Relaxed point defects in Mg2CdZnS4 (Pmn21)

Each is one defect in a periodic cell, named by the atoms that it adds and removes. Nearby atoms may have rearranged, and its site needn't be the most stable one. Unless it was free, the lattice is the bulk crystal's, which may come from another functional.

S in place of one Cd atom (Cd5Mg12S25Zn6, charge +4), loosely relaxed in r2SCAN:
48
Lattice="0 6.9065 -6.4935 8.0262 0 -6.4935 -8.0262 -6.9065 -6.4935" pbc="T T T"
S 0.003 -1.087 -17.06
Zn -0.003 1.086 -16.489
S -0.006 -5.659 -13.893
S 0.005 0.794 -13.76
S 5.882 4.578 -13.775
S 4.086 1.069 -13.675
S -4.115 1.161 -13.691
S -1.709 -2.056 -13.613
S 1.72 -2.037 -13.63
S -0.017 -1.156 -13.003
Mg -2.108 2.264 -12.955
Mg -1.979 -4.82 -12.863
Mg 2.157 2.291 -12.923
Zn -4.414 -0.904 -12.798
S -0.002 -1.053 -10.924
S -4.06 -1.233 -10.574
S 4.046 -1.247 -10.638
S -1.922 2.329 -10.568
S 4.015 5.636 -10.65
S 1.89 -4.633 -10.468
S 1.946 2.31 -10.535
S 6.129 2.277 -10.509
S -1.909 -4.654 -10.438
Mg 6.059 4.607 -9.982
Mg -6.112 -2.304 -9.857
Cd -4.103 -5.84 -9.773
Mg -2.075 -2.341 -9.825
Mg 2.1 -2.337 -9.776
Mg 2.012 4.637 -9.761
Cd -3.974 1.143 -9.693
Cd 4.035 1.125 -9.669
Zn 0.005 1.554 -9.671
S -2.06 -2.365 -7.382
S 2.077 -2.358 -7.356
S 0.015 1.184 -7.431
S 2.201 4.564 -7.312
S 4.018 1.061 -7.141
Cd 0.005 5.726 -6.666
Zn 3.996 -1.197 -6.504
Mg -1.946 2.3 -6.469
Mg 2.011 2.254 -6.468
Mg -6.13 -4.651 -6.398
Cd 0.049 -1.156 -6.429
Zn -3.564 -0.987 -6.344
S 1.869 2.307 -4.019
S 0.002 -1.067 -3.918
Zn -0.013 1.163 -3.252
Mg -1.985 -2.274 -3.207

S in place of one Cd atom (Cd5Mg12S25Zn6, charge +2), loosely relaxed in r2SCAN:
48
Lattice="0 6.9065 -6.4935 8.0262 0 -6.4935 -8.0262 -6.9065 -6.4935" pbc="T T T"
S 0.019 -1.1 -16.886
Zn -0.01 1.101 -16.234
S 0.006 -5.66 -13.873
S -0.03 1.137 -13.799
S 5.921 4.603 -13.77
S 2.182 -2.286 -13.716
S -4.045 1.074 -13.699
S 4.052 1.071 -13.654
S -2.079 -2.199 -13.646
S -0.066 -1.145 -13.005
Mg -2.092 2.306 -12.989
Mg 2.074 2.31 -12.995
Mg -1.989 -4.686 -12.938
Zn -4.141 -1.091 -12.91
S -0.044 -1.052 -10.935
S 4.055 -1.232 -10.66
S -4.041 -1.232 -10.603
S -1.951 2.344 -10.564
S 1.935 2.321 -10.564
S 4.028 5.618 -10.649
S -1.89 -4.667 -10.498
S 1.864 -4.644 -10.501
S 6.142 2.312 -10.501
Cd -4.068 -5.831 -9.771
Mg -2.092 -2.373 -9.815
Mg 2.102 -2.342 -9.832
Mg -6.03 -2.324 -9.709
Cd -4.018 1.133 -9.687
Cd 4.039 1.127 -9.708
Zn -0.012 1.525 -9.713
Mg 2.012 4.639 -9.738
Mg 6.04 4.618 -9.745
S -2.062 -2.324 -7.377
S 2.093 -2.303 -7.39
S -0.001 1.218 -7.445
S 2.139 4.583 -7.292
S 4.02 1.068 -7.164
Mg -6.032 -4.649 -6.458
Zn 4.018 -1.19 -6.504
Zn -3.905 -1.148 -6.488
Cd 0.025 -1.136 -6.462
Mg -1.984 2.304 -6.462
Mg 2.01 2.271 -6.486
Cd 0.011 5.774 -6.476
S 1.885 2.301 -4.042
S 0.015 -1.056 -3.937
Mg -1.982 -2.251 -3.216
Zn 0.002 1.175 -3.227

S in place of one Cd atom (Cd5Mg12S25Zn6, charge +3, atomic moments summing to 0.7 μB), loosely relaxed in r2SCAN:
48
Lattice="0 6.9065 -6.4935 8.0262 0 -6.4935 -8.0262 -6.9065 -6.4935" pbc="T T T"
S 0.003 -1.043 -16.956
Zn 0.003 1.156 -16.269
S 0.022 -5.741 -13.915
S 0.012 1.399 -13.946
S 5.899 4.592 -13.786
S -4.047 1.111 -13.701
S 4.041 1.115 -13.668
S -1.725 -2.283 -13.593
S 1.799 -2.225 -13.622
S -0.008 -1.332 -12.981
Mg -2.074 2.334 -12.992
Mg 2.082 2.364 -12.969
Mg -1.939 -4.835 -12.905
Zn -4.371 -0.948 -12.802
S 0.003 -1.224 -10.9
S -4.075 -1.243 -10.567
S 4.046 -1.235 -10.642
S -1.92 2.323 -10.573
S 4.046 5.609 -10.633
S -1.92 -4.677 -10.5
S 1.907 -4.652 -10.528
S 1.944 2.311 -10.546
S 6.135 2.301 -10.497
Mg -2.088 -2.383 -9.853
Cd -4.079 -5.846 -9.783
Mg 2.102 -2.369 -9.809
Mg -6.119 -2.304 -9.772
Mg 2.016 4.637 -9.765
Mg 6.087 4.616 -9.825
Cd -3.986 1.144 -9.696
Cd 4.033 1.132 -9.681
Zn 0.008 1.569 -9.661
S -2.152 -2.289 -7.404
S 2.092 -2.273 -7.381
S 0.003 1.228 -7.413
S 2.188 4.56 -7.311
S 4.027 1.065 -7.147
Zn 4.02 -1.188 -6.489
Cd -0.002 -1.146 -6.492
Mg -1.979 2.318 -6.454
Mg 2.024 2.258 -6.457
Cd 0.011 5.7 -6.541
Mg -6.089 -4.717 -6.443
Zn -3.751 -0.987 -6.387
S 0.01 -1.076 -3.967
S 1.876 2.309 -4.012
Zn -0.012 1.146 -3.266
Mg -1.977 -2.27 -3.228

S in place of one Cd atom (Cd5Mg12S25Zn6, charge +1, atomic moments summing to 0.7 μB), loosely relaxed in r2SCAN:
48
Lattice="0 6.9065 -6.4935 8.0262 0 -6.4935 -8.0262 -6.9065 -6.4935" pbc="T T T"
S 0.015 -1.049 -16.902
Zn 0.02 1.181 -16.205
S 0.059 -5.672 -13.889
S 0.036 1.372 -13.904
S 5.951 4.604 -13.791
S -3.982 1.05 -13.708
S 4.068 1.102 -13.655
S -2.072 -2.261 -13.535
Mg -2.009 2.319 -13.026
Mg 2.071 2.338 -13.021
Mg -1.938 -4.751 -12.918
Zn -4.141 -1.092 -12.892
S -0.391 -1.162 -12.779
S 4.026 -1.236 -10.665
S -0.163 -1.116 -10.656
S 1.898 -4.629 -10.573
S -4.065 -1.232 -10.599
S -1.939 2.325 -10.581
S 1.911 2.289 -10.571
S 4.039 5.595 -10.644
S -1.914 -4.661 -10.509
S 6.15 2.328 -10.494
Mg 2.034 -2.332 -9.856
Cd -4.065 -5.838 -9.769
Zn -0.036 1.34 -9.776
Mg 2 4.602 -9.758
Mg -2.152 -2.392 -9.719
Mg -6.053 -2.316 -9.699
Cd -4.023 1.145 -9.692
Cd 4.028 1.12 -9.739
Mg 6.078 4.64 -9.738
S 0.019 1.219 -7.459
S 2.142 -2.263 -7.396
S -5.809 -2.319 -7.302
S -2.083 -2.274 -7.308
S 2.159 4.575 -7.31
S 4.056 1.071 -7.181
Mg -5.959 -4.598 -6.522
Zn 4.05 -1.191 -6.516
Zn -3.996 -1.145 -6.518
Cd 0.043 -1.141 -6.487
Mg -1.96 2.303 -6.471
Mg 2.031 2.261 -6.513
Cd 0.039 5.767 -6.478
S 1.89 2.295 -4.073
S 0.015 -1.062 -3.946
Mg -1.996 -2.272 -3.254
Zn 0.014 1.171 -3.241

S in place of one Zn atom (Cd6Mg12S25Zn5, charge +4), loosely relaxed in r2SCAN:
48
Lattice="0 6.9065 -6.4935 8.0262 0 -6.4935 -8.0262 -6.9065 -6.4935" pbc="T T T"
S 0.03 -0.743 -16.912
S 0.006 1.203 -16.238
S 0.021 1.241 -14.162
S 0.017 -5.621 -13.901
S -2.122 -2.267 -13.769
S 5.862 4.586 -13.757
S 2.17 -2.307 -13.727
S 4.062 1.028 -13.651
S -4.04 1.053 -13.62
Mg -2.04 -4.636 -13.257
Cd 0.025 -1.327 -12.954
Zn -4.033 -1.19 -12.963
Mg -2.132 2.378 -13.013
Mg 2.198 2.382 -12.991
S 3.969 5.682 -10.668
S -3.927 -1.35 -10.642
S 4.01 -1.314 -10.613
S -1.852 2.302 -10.616
S 1.887 2.256 -10.607
S -0.001 -1.02 -10.482
S 6.111 2.369 -10.498
S -1.68 -4.808 -10.423
S 1.717 -4.775 -10.375
Cd 4.001 1.101 -9.761
Mg 1.981 4.554 -9.792
Mg -1.899 -2.222 -9.655
Zn 0.023 1.212 -9.711
Mg 5.877 4.634 -9.697
Cd -4.468 -5.958 -9.598
Mg -5.89 -2.284 -9.641
Mg 1.976 -2.069 -9.623
Cd -3.628 0.903 -9.602
S -0.015 1.253 -7.405
S -2.075 -2.272 -7.277
S 2.085 -2.265 -7.256
S 2.158 4.597 -7.324
S 3.981 1.075 -7.188
Cd -0.004 5.749 -6.949
Mg -6.034 -4.627 -6.563
Zn 4.004 -1.139 -6.514
Mg 1.985 2.296 -6.53
Zn -3.956 -1.183 -6.418
Cd 0.007 -1.063 -6.392
Mg -1.979 2.295 -6.446
S 1.809 2.421 -4.075
S -0.005 -1.037 -3.856
Zn -0.047 1.216 -3.274
Mg -1.999 -2.308 -3.222

S in place of one Zn atom (Cd6Mg12S25Zn5, charge +3, atomic moments summing to 0.7 μB), loosely relaxed in r2SCAN:
48
Lattice="0 6.9065 -6.4935 8.0262 0 -6.4935 -8.0262 -6.9065 -6.4935" pbc="T T T"
S -0.001 -0.909 -16.966
S -0.008 1.191 -16.24
S 0.001 1.257 -13.974
S 0.018 -5.63 -13.899
S -2.109 -2.287 -13.767
S 2.149 -2.293 -13.752
S 5.88 4.594 -13.767
S 4.041 1.05 -13.662
S -4.022 1.058 -13.631
Mg -2.018 -4.639 -13.15
Zn -4.015 -1.192 -12.977
Cd 0.019 -1.24 -12.961
Mg -2.101 2.367 -12.983
Mg 2.134 2.358 -12.988
S 3.986 5.663 -10.665
S -3.958 -1.325 -10.646
S 4.01 -1.301 -10.627
S -1.873 2.302 -10.572
S 1.883 2.267 -10.582
S -1.776 -4.748 -10.465
S 1.826 -4.692 -10.464
S 0.003 -1.041 -10.461
S 6.124 2.341 -10.517
Cd 4.003 1.105 -9.756
Mg 1.983 4.574 -9.779
Mg -5.946 -2.281 -9.677
Mg -1.933 -2.226 -9.671
Mg 1.984 -2.168 -9.668
Cd -3.784 0.978 -9.654
Zn 0.013 1.192 -9.709
Mg 5.921 4.614 -9.707
Cd -4.309 -5.911 -9.639
S -0.005 1.255 -7.397
S -2.091 -2.275 -7.278
S 2.099 -2.275 -7.273
S 2.152 4.602 -7.316
S 4.001 1.077 -7.183
Cd 0.003 5.759 -6.802
Mg -6.022 -4.614 -6.56
Zn 4.01 -1.148 -6.514
Mg -1.988 2.294 -6.468
Mg 1.999 2.297 -6.524
Zn -3.976 -1.169 -6.445
Cd 0.01 -1.078 -6.425
S 1.85 2.381 -4.066
S 0 -1.043 -3.886
Zn -0.027 1.2 -3.269
Mg -1.994 -2.293 -3.23

Mg in place of one S atom (Cd6Mg13S23Zn6, charge +4), relaxed in r2SCAN:
48
Lattice="0 6.9065 -6.4935 8.0262 0 -6.4935 -8.0262 -6.9065 -6.4935" pbc="T T T"
S 0.038 -0.94 -16.776
Mg 2.022 0.051 -15.466
S 2.05 -2.134 -13.993
S -2.263 -2.186 -13.765
S 3.768 1.082 -13.806
S -4.035 1.122 -13.69
S 5.768 4.554 -13.7
S -0.105 -5.566 -13.61
Mg -2.272 -4.503 -13.002
Zn -4.107 -1.054 -12.868
Cd -0.087 -1.627 -12.797
Mg 2.464 2.71 -12.576
Zn -0.138 -5.61 -10.954
S -1.623 2.454 -10.655
S 3.942 -1.316 -10.639
S 3.964 5.555 -10.579
S 1.952 -4.661 -10.501
S -2.042 -4.483 -10.546
S -4.137 -1.074 -10.497
S 6.099 2.284 -10.47
S -0.034 -1.067 -10.408
S 1.954 2.323 -10.321
Mg -6.087 -2.548 -10.165
Cd -3.614 1.374 -9.856
Cd -4.009 -5.903 -9.764
Mg 1.939 -2.295 -9.659
Mg -2.071 -2.193 -9.687
Zn 0.083 1.136 -9.683
Mg 5.999 4.615 -9.71
Cd 4.034 1.027 -9.642
Mg 1.99 4.628 -9.477
S -0.121 1.207 -7.382
S -2.139 -2.129 -7.275
S 1.983 -2.224 -7.243
S 3.918 1.021 -7.131
S 2.062 4.594 -7.007
Mg -5.993 -4.524 -6.59
Cd -0.134 5.721 -6.556
Mg 1.898 2.18 -6.477
Mg -2.361 -4.304 -6.418
Zn 3.917 -1.159 -6.408
Zn -4.056 -1.146 -6.435
Mg -2.045 2.252 -6.427
Cd -0.039 -1.05 -6.234
S 1.838 2.063 -4.017
S -0.014 -1.075 -3.701
Mg -2.047 -2.23 -3.149
Zn -0.103 1.148 -3.118

Mg in place of one S atom (Cd6Mg13S23Zn6, charge -2), relaxed in r2SCAN:
48
Lattice="0 6.9065 -6.4935 8.0262 0 -6.4935 -8.0262 -6.9065 -6.4935" pbc="T T T"
S -0.033 -1.014 -17.01
Mg 0.122 1.373 -15.922
Zn 1.456 -0.333 -14.289
S 0.006 -5.584 -13.934
S -2.057 -2.241 -13.803
S 5.887 4.681 -13.849
S -3.933 1.083 -13.73
S 3.91 1.156 -13.591
Mg 1.429 2.128 -13.192
Zn -3.94 -1.14 -13.075
Mg -1.999 -4.511 -12.99
Mg -1.743 2.239 -13.017
Cd -0.346 -0.361 -12.497
S 1.918 -4.409 -10.734
S -3.975 -1.168 -10.729
S 3.922 -1.158 -10.615
S 1.733 2.332 -10.613
S 4.002 5.681 -10.648
S -1.93 -4.535 -10.54
S -2.033 2.341 -10.465
S 6.06 2.366 -10.533
Mg -6.013 -2.257 -10.001
S -0.114 -1.045 -9.929
Cd -4.027 -5.73 -9.762
Cd 3.876 1.237 -9.801
Mg 1.943 4.636 -9.825
Mg 1.956 -2.24 -9.667
Cd -4.206 1.171 -9.681
Mg 6.04 4.676 -9.725
Zn -0.135 1.274 -9.633
Mg -2.142 -2.304 -9.546
S -5.479 -2.483 -7.664
S 2.127 4.665 -7.358
S -0.048 1.395 -7.291
S 2.172 -2.346 -7.228
S 4.026 1.126 -7.219
S -2.109 -2.266 -7.095
Mg -5.934 -4.583 -6.626
Cd 0.062 -1.081 -6.644
Mg 2.03 2.359 -6.553
Cd -0.019 5.84 -6.557
Zn -3.998 -1.103 -6.462
Zn 4.004 -1.132 -6.5
Mg -2.109 2.392 -6.486
S 1.862 2.293 -4.132
S -0.04 -1.009 -3.989
Mg -2.065 -2.233 -3.326
Zn -0.06 1.216 -3.289

Mg in place of one S atom (Cd6Mg13S23Zn6, charge -4), relaxed in r2SCAN:
48
Lattice="0 6.9065 -6.4935 8.0262 0 -6.4935 -8.0262 -6.9065 -6.4935" pbc="T T T"
S 0.159 -1.055 -17.04
Mg 0.007 1.456 -16.209
Cd -2.633 0.82 -15.319
Zn 0.775 -0.663 -14.267
S -0.204 -5.621 -13.982
S -2.012 -2.167 -13.858
S 5.943 4.705 -13.674
S 3.953 1.133 -13.596
S -4.453 1.055 -13.491
Cd -0.526 1.166 -13.373
Mg -2.16 -4.447 -13.15
Zn -3.925 -1.168 -12.978
Mg 1.985 2.348 -12.839
S -1.971 -4.417 -10.801
S 2.002 -4.398 -10.635
S -3.95 -1.198 -10.634
S 3.935 -1.174 -10.563
S 6.104 2.354 -10.59
S 0.021 -0.899 -10.526
S 4.159 5.885 -10.467
S 1.896 2.468 -10.413
S -2.073 2.457 -10.293
Mg -5.911 -2.456 -9.97
Mg -1.884 -2.215 -9.78
Cd 3.976 1.23 -9.758
Mg 6.131 4.664 -9.79
Cd -4.137 1.133 -9.66
Zn -0.06 1.245 -9.691
Mg 2.063 4.824 -9.743
Mg 1.874 -2.153 -9.567
Cd -0.093 -3.177 -7.652
S -5.834 -2.383 -7.494
S -0.073 1.211 -7.39
S -2.428 -2.203 -7.308
S 2.219 4.558 -7.286
S 3.944 1.132 -7.238
S 2.394 -2.259 -7.148
Mg -1.982 2.328 -6.56
Cd 0.127 5.817 -6.634
Mg -6.356 -4.523 -6.523
Mg 1.877 2.228 -6.501
Zn -4.163 -1.063 -6.393
Zn 4.104 -1 -6.291
Mg -2.687 -4.349 -6.18
S 1.93 2.191 -4.104
S -0.016 -1.065 -3.893
Zn 0.021 1.165 -3.38
Mg -2.015 -2.123 -3.132

Mg in place of one S atom (Cd6Mg13S23Zn6, charge +3, atomic moments summing to 0.3 μB), relaxed in r2SCAN:
48
Lattice="0 6.9065 -6.4935 8.0262 0 -6.4935 -8.0262 -6.9065 -6.4935" pbc="T T T"
S 0.052 -0.991 -16.815
Mg 1.84 0.122 -15.248
S 2.041 -2.143 -13.926
S 3.834 1.043 -13.79
S -2.147 -2.134 -13.715
S 5.794 4.567 -13.715
S -0.072 -5.605 -13.611
S -4.053 1.123 -13.648
Mg -2.207 -4.475 -13.019
Cd -0.066 -0.874 -12.953
Mg -2.168 2.427 -12.983
Zn -4.072 -1.101 -12.896
Mg 2.146 2.452 -12.721
Zn -0.151 -5.654 -10.922
S -2.051 -4.511 -10.554
S 3.95 -1.308 -10.646
S -1.682 2.416 -10.627
S 3.987 5.584 -10.578
S -4.14 -1.123 -10.521
S 1.908 -4.66 -10.444
S -0.028 -1.033 -10.433
S 1.917 2.303 -10.371
S 6.099 2.301 -10.429
Mg -6.048 -2.543 -9.959
Cd -3.7 1.303 -9.886
Cd -4.032 -5.887 -9.719
Mg 1.926 -2.269 -9.669
Mg -2.049 -2.196 -9.739
Cd 4.009 1.045 -9.663
Mg 6.003 4.637 -9.657
Zn 0.046 1.138 -9.629
Mg 1.99 4.618 -9.576
S -2.104 -2.239 -7.298
S -0.124 1.235 -7.327
S 2.012 -2.295 -7.231
S 3.944 1.029 -7.137
S 2.105 4.58 -7.12
Cd -0.078 5.682 -6.562
Mg -6.007 -4.487 -6.515
Zn -4.013 -1.214 -6.464
Mg 1.928 2.206 -6.47
Zn 3.93 -1.179 -6.407
Mg -2.089 2.279 -6.391
Cd -0.032 -1.076 -6.299
S 1.833 2.097 -4.011
S -0.025 -1.075 -3.752
Mg -2.052 -2.249 -3.169
Zn -0.095 1.14 -3.11

Mg in place of one S atom (Cd6Mg13S23Zn6, charge -1, atomic moments summing to 0.3 μB), relaxed in r2SCAN:
48
Lattice="0 6.9065 -6.4935 8.0262 0 -6.4935 -8.0262 -6.9065 -6.4935" pbc="T T T"
S -0.005 -1.069 -16.995
Mg 0.157 1.299 -16.124
Zn 1.476 -0.2 -14.385
S -0.022 -5.595 -13.914
S -2.056 -2.216 -13.774
S 5.875 4.675 -13.792
S -4.004 1.096 -13.72
S 3.95 1.13 -13.576
Zn -3.972 -1.143 -13.054
Mg 1.594 2.174 -13.128
Mg -2.015 -4.512 -12.979
Mg -1.948 2.281 -12.899
Cd -0.525 -0.18 -12.692
S 1.963 -4.406 -10.728
S -3.981 -1.186 -10.703
S 3.978 -1.162 -10.624
S 1.754 2.331 -10.607
S 4.001 5.659 -10.644
S -1.907 -4.562 -10.519
S 6.077 2.357 -10.516
S -2.02 2.358 -10.409
S -0.068 -1.023 -10.198
Mg -5.986 -2.309 -9.939
Cd -4.014 -5.768 -9.761
Cd 3.903 1.226 -9.787
Mg 1.956 4.629 -9.793
Mg -2.053 -2.276 -9.653
Mg 1.973 -2.205 -9.728
Cd -4.181 1.154 -9.667
Mg 6.036 4.662 -9.708
Zn -0.106 1.239 -9.649
S -5.662 -2.35 -7.524
S 2.12 -2.347 -7.278
S -0.042 1.338 -7.312
S 2.123 4.639 -7.334
S -2.079 -2.297 -7.199
S 4.014 1.113 -7.207
Mg -5.996 -4.558 -6.629
Cd -0.008 5.827 -6.552
Zn -3.947 -1.142 -6.464
Cd 0.046 -1.085 -6.547
Zn 3.973 -1.141 -6.491
Mg 2.016 2.332 -6.53
Mg -2.072 2.378 -6.466
S 1.877 2.269 -4.1
S -0.034 -1.025 -3.953
Zn -0.056 1.208 -3.266
Mg -2.051 -2.222 -3.247

Mg in place of one S atom (Cd6Mg13S23Zn6, charge -3, atomic moments summing to 0.3 μB), relaxed in r2SCAN:
48
Lattice="0 6.9065 -6.4935 8.0262 0 -6.4935 -8.0262 -6.9065 -6.4935" pbc="T T T"
S 0.092 -1.062 -17.127
Mg 0.026 1.33 -16.535
Cd -2.588 0.867 -15.417
S 1.834 -2.209 -13.809
S -1.976 -2.084 -13.834
Cd -0.283 1.466 -13.838
S 5.958 4.662 -13.78
S 4.034 1.125 -13.656
S -4.399 1.025 -13.551
Mg -2.069 -4.433 -13.257
Zn -3.98 -1.198 -12.974
Mg 2.09 2.348 -12.965
Zn 0.133 -0.794 -12.85
S -1.893 -4.364 -10.906
S 2.027 -4.396 -10.663
S 3.972 -1.189 -10.65
S -4.054 -1.238 -10.633
S 6.122 2.354 -10.603
S 1.914 2.408 -10.511
S 4.176 5.883 -10.532
S 0.008 -1.033 -10.408
S -2.003 2.354 -10.417
Mg -6.059 -2.366 -9.782
Mg -2.012 -2.259 -9.762
Cd 3.999 1.189 -9.787
Mg 6.134 4.675 -9.795
Mg 2.105 4.77 -9.817
Cd -4.112 1.109 -9.703
Zn -0.005 1.229 -9.691
Mg 1.993 -2.189 -9.593
S 7.896 1.24 -7.571
S -2.551 -2.243 -7.381
S 0.007 1.183 -7.396
S 2.212 4.546 -7.373
S 4.005 1.152 -7.262
S 2.377 -2.215 -7.204
Cd 0.124 5.781 -6.669
Mg -6.273 -4.499 -6.603
Mg -1.921 2.302 -6.579
Zn -4.301 -1.085 -6.509
Mg 1.945 2.248 -6.479
Cd -0.14 -2.725 -6.365
Zn 4.162 -1.007 -6.369
Mg -2.596 -4.448 -6.315
S -0.007 -1.137 -4.076
S 1.947 2.276 -4.07
Zn 0.053 1.165 -3.47
Mg -2.018 -2.209 -3.226

Mg in place of one S atom (Cd6Mg13S23Zn6, charge -5, atomic moments summing to 0.4 μB), relaxed in r2SCAN:
48
Lattice="0 6.9065 -6.4935 8.0262 0 -6.4935 -8.0262 -6.9065 -6.4935" pbc="T T T"
S 0.099 -1.005 -17.245
Mg 0.171 1.456 -16.55
Cd -2.471 0.853 -15.436
S -0.068 -5.621 -14.009
Cd -0.131 1.205 -13.96
S -2.051 -2.195 -13.838
S 1.671 -2.151 -13.801
S 5.983 4.67 -13.812
S -4.303 0.969 -13.545
S 4.128 1.071 -13.535
Mg -2.055 -4.495 -13.203
Mg 2.088 2.278 -13.02
Zn -3.99 -1.228 -12.934
Zn -0.16 -0.899 -12.747
Mg -2.349 2.247 -12.731
S -1.877 -4.308 -10.879
S 2.124 -4.266 -10.818
S -4.022 -1.208 -10.578
S 6.129 2.415 -10.561
S 3.864 -1.141 -10.539
S 1.884 2.432 -10.542
S 4.187 5.901 -10.526
S -0.06 -0.926 -10.386
S -2.065 2.369 -10.3
Mg 2.077 4.795 -9.899
Mg -6.085 -2.235 -9.751
Cd 3.97 1.264 -9.773
Mg 6.182 4.752 -9.785
Zn -0.037 1.314 -9.668
Mg -1.993 -2.265 -9.583
Cd -4.266 1.148 -9.58
Mg 1.843 -2.206 -9.485
Cd -0.167 -2.999 -7.415
S 0.055 1.229 -7.362
S 2.257 4.51 -7.428
S -2.827 -2.447 -7.262
S 4.012 1.131 -7.233
S 2.458 -2.272 -7.12
Cd 0.172 5.763 -6.778
Mg -6.115 -4.452 -6.728
Mg -1.881 2.333 -6.542
Zn -4.438 -1.126 -6.395
Mg 1.982 2.272 -6.428
Zn 4.208 -1.038 -6.347
S -0.013 -1.026 -3.978
S 1.934 2.381 -4.022
Zn 0.062 1.208 -3.4
Mg -2.037 -2.156 -3.296

Cd in place of one S atom (Cd7Mg12S23Zn6, charge +2), relaxed in r2SCAN:
48
Lattice="0 6.9065 -6.4935 8.0262 0 -6.4935 -8.0262 -6.9065 -6.4935" pbc="T T T"
S -0.037 -1.042 -16.949
Zn -0.364 1.009 -16.033
S -0.01 -5.676 -13.822
S -2.127 -2.285 -13.79
S 2.106 -2.26 -13.785
S -0.011 1.26 -13.824
S 5.883 4.582 -13.763
S -3.988 1.06 -13.719
S 4.003 1.06 -13.627
Mg -2.038 -4.594 -13.038
Zn -4.022 -1.177 -13.014
Cd -0.031 -1.143 -12.957
Mg -2.037 2.323 -12.955
Mg 2.02 2.295 -12.939
Cd 1.877 -4.822 -11.051
S -3.992 -1.208 -10.661
S -1.844 -4.523 -10.583
S 4.039 -1.261 -10.631
S 4.012 5.597 -10.627
S -1.854 2.324 -10.521
S 1.919 2.288 -10.507
S 6.135 2.287 -10.519
S -0.017 -1.031 -10.414
Cd -3.865 -5.869 -9.83
Mg -6.021 -2.135 -9.753
Mg -1.997 -2.251 -9.692
Cd 4.026 1.131 -9.692
Zn 0.036 1.211 -9.676
Mg 2.004 4.581 -9.677
Mg 6.017 4.576 -9.73
Mg 2.022 -1.947 -9.582
Cd -3.774 1.052 -9.603
Mg -5.958 -4.608 -7.774
S -2.122 -2.291 -7.271
S 0.019 1.252 -7.335
S 2.101 -2.313 -7.236
S 2.123 4.564 -7.223
S 3.996 1.053 -7.127
Zn -4 -1.188 -6.473
Zn 4.019 -1.192 -6.465
Mg -2.005 2.283 -6.467
Cd -0.017 5.725 -6.541
Cd -0.016 -1.117 -6.431
Mg 2.016 2.27 -6.388
S 0.022 -1.085 -3.885
S 1.928 2.326 -3.835
Mg -1.986 -2.285 -3.202
Zn -0.094 1.109 -3.206

Cd in place of one S atom (Cd7Mg12S23Zn6, charge +4), relaxed in r2SCAN:
48
Lattice="0 6.9065 -6.4935 8.0262 0 -6.4935 -8.0262 -6.9065 -6.4935" pbc="T T T"
S 0.074 -0.894 -17.095
Zn -0.499 1.015 -15.984
S -1.923 -2.321 -13.849
S 2.093 -2.152 -13.76
S -0.054 1.316 -13.829
S 5.66 4.485 -13.788
S 0.089 -5.727 -13.743
S -4.041 1.073 -13.665
S 3.966 1.091 -13.571
Zn -3.769 -1.28 -13.163
Mg -1.98 -4.609 -12.981
Mg -2.054 2.397 -12.931
Mg 1.982 2.351 -12.917
Cd 0.024 -1.027 -12.845
Cd -6.032 0.133 -12.157
S -4.045 -1.088 -10.723
S 3.964 -1.199 -10.575
S 4.061 5.636 -10.57
S -1.9 -4.48 -10.535
S 1.952 2.312 -10.479
S -1.807 2.403 -10.531
S 6.188 2.3 -10.444
S -6.113 -4.488 -10.302
S -0.109 -0.935 -10.343
Cd -3.951 -5.811 -9.895
Mg 6.105 4.611 -9.801
Mg -6.02 -2.059 -9.669
Mg 2.031 4.601 -9.708
Mg -2.022 -2.229 -9.634
Cd 4.053 1.184 -9.638
Zn 0.059 1.31 -9.625
Mg 1.951 -1.688 -9.45
Cd -3.443 0.994 -9.424
Mg -5.956 -4.448 -7.763
S 0.015 1.313 -7.285
S -2.178 -2.222 -7.23
S 2.026 -2.247 -7.156
S 2.155 4.64 -7.199
S 4.023 1.097 -7.07
Cd -0.248 5.527 -6.879
Zn -4.034 -1.133 -6.39
Cd -0.079 -1.059 -6.359
Zn 3.931 -1.131 -6.402
Mg -2.03 2.244 -6.372
Mg 2.027 2.301 -6.364
S 0.002 -1.077 -3.789
Mg -2.078 -2.243 -3.219
Zn -0.024 1.127 -3.215

Cd in place of one S atom (Cd7Mg12S23Zn6, charge -2), loosely relaxed in r2SCAN:
48
Lattice="0 6.9065 -6.4935 8.0262 0 -6.4935 -8.0262 -6.9065 -6.4935" pbc="T T T"
S 2.024 2.016 -17.102
S 0.081 -1.183 -16.948
Zn 0.039 1.083 -16.314
S 0.001 1.328 -14.02
S 0.044 -5.635 -13.914
S -2.141 -2.347 -13.923
S 5.883 4.689 -13.745
S -3.919 1.044 -13.614
S 3.985 1.027 -13.593
Mg -1.996 -4.608 -13.089
Cd 0.041 -1.198 -13.028
Zn -3.89 -1.196 -12.941
Mg 1.954 2.266 -12.919
Mg -1.923 2.26 -12.841
S -1.903 -4.845 -10.664
S -3.697 -1.383 -10.605
S 4.007 5.669 -10.615
S 3.721 -1.263 -10.549
Cd -0.019 -0.848 -10.476
S 6.03 2.261 -10.492
S 1.885 2.532 -10.5
S -2.024 2.524 -10.426
Mg -5.844 -2.299 -9.819
Mg 6.025 4.587 -9.82
Cd -4.004 -5.82 -9.657
Cd -3.862 0.974 -9.65
Cd 3.824 1.142 -9.729
Mg 1.911 4.798 -9.721
Mg 1.82 -2.682 -9.637
Zn -0.058 1.466 -9.6
Mg -1.768 -2.711 -9.543
Cd -0.015 -1.021 -7.694
S -5.832 -2.365 -7.418
S 2.183 4.686 -7.252
S 2.204 -2.368 -7.234
S 3.985 1.098 -7.179
S -0.014 1.548 -7.194
S -2.211 -2.379 -7.147
Mg -5.947 -4.617 -6.539
Zn 3.982 -1.13 -6.453
Cd 0.017 5.801 -6.517
Zn -4.076 -1.234 -6.391
Mg -2.104 2.367 -6.428
Mg 2.059 2.385 -6.421
S -0.084 -1.015 -3.996
S 1.941 2.283 -3.995
Zn -0.036 1.144 -3.295
Mg -2.118 -2.075 -3.237
